Relaxed crystal structures

Sr15SnW8O40 (P1), relaxed in r2SCANh:
{"group": "P1", "cell": {"a": 7.337, "b": 11.085, "c": 10.931, "alpha": 89.96, "beta": 90.04, "gamma": 89.92}, "sites": [["Sn", "1a", 0.4693, 0.5332, 0.2659], ["W", "1a", 0.3169, 0.0043, 0.5632], ["W", "1a", 0.3269, 0.4989, 0.5652], ["W", "1a", 0.8047, 0.0141, 0.9399], ["W", "1a", 0.8174, 0.505, 0.918], ["W", "1a", 0.1835, 0.2571, 0.0553], ["W", "1a", 0.1699, 0.7596, 0.0651], ["W", "1a", 0.6864, 0.2533, 0.4312], ["W", "1a", 0.6808, 0.7537, 0.4429], ["Sr", "1a", 0.0062, 0.0073, 0.2193], ["Sr", "1a", 0.9887, 0.5181, 0.228], ["Sr", "1a", 0.5077, 0.0003, 0.2768], ["Sr", "1a", 0.4907, 0.2401, 0.725], ["Sr", "1a", 0.4855, 0.7582, 0.7211], ["Sr", "1a", 0.9964, 0.2625, 0.7654], ["Sr", "1a", 0.9877, 0.7658, 0.7813], ["Sr", "1a", 0.3234, 0.9992, 0.9226], ["Sr", "1a", 0.2961, 0.5167, 0.9142], ["Sr", "1a", 0.8349, 0.0103, 0.579], ["Sr", "1a", 0.8354, 0.5049, 0.5792], ["Sr", "1a", 0.1963, 0.2538, 0.4002], ["Sr", "1a", 0.1726, 0.7583, 0.4183], ["Sr", "1a", 0.6876, 0.2723, 0.0908], ["Sr", "1a", 0.6739, 0.7524, 0.0763], ["O", "1a", 0.4704, 0.8495, 0.5016], ["O", "1a", 0.4776, 0.3543, 0.4997], ["O", "1a", 0.5214, 0.0976, 0.4981], ["O", "1a", 0.5359, 0.6012, 0.5191], ["O", "1a", 0.031, 0.8922, 0.9951], ["O", "1a", 0.0317, 0.3847, 0.9749], ["O", "1a", 0.953, 0.1388, 0.0177], ["O", "1a", 0.9805, 0.6453, 0.9945], ["O", "1a", 0.2235, 0.9983, 0.3958], ["O", "1a", 0.2463, 0.5262, 0.3823], ["O", "1a", 0.7243, 0.9764, 0.105], ["O", "1a", 0.7439, 0.4949, 0.0807], ["O", "1a", 0.7669, 0.2459, 0.5996], ["O", "1a", 0.7726, 0.7654, 0.6052], ["O", "1a", 0.2529, 0.2149, 0.8905], ["O", "1a", 0.28, 0.747, 0.9012], ["O", "1a", 0.4486, 0.9876, 0.7073], ["O", "1a", 0.4196, 0.4628, 0.7143], ["O", "1a", 0.9397, 0.031, 0.798], ["O", "1a", 0.9762, 0.5272, 0.7871], ["O", "1a", 0.541, 0.2266, 0.296], ["O", "1a", 0.5348, 0.7204, 0.3019], ["O", "1a", 0.0519, 0.294, 0.1965], ["O", "1a", 0.0271, 0.7688, 0.204], ["O", "1a", 0.1891, 0.1382, 0.6051], ["O", "1a", 0.2017, 0.6337, 0.6104], ["O", "1a", 0.6229, 0.1185, 0.9094], ["O", "1a", 0.6473, 0.6151, 0.8737], ["O", "1a", 0.8161, 0.382, 0.3868], ["O", "1a", 0.793, 0.8859, 0.3835], ["O", "1a", 0.372, 0.3583, 0.0729], ["O", "1a", 0.351, 0.8606, 0.1151], ["O", "1a", 0.1431, 0.8915, 0.6087], ["O", "1a", 0.1323, 0.3946, 0.5733], ["O", "1a", 0.695, 0.8725, 0.8859], ["O", "1a", 0.7081, 0.3683, 0.8644], ["O", "1a", 0.8576, 0.1401, 0.3871], ["O", "1a", 0.8598, 0.6447, 0.4033], ["O", "1a", 0.286, 0.1193, 0.1206], ["O", "1a", 0.2945, 0.6167, 0.1218]]}
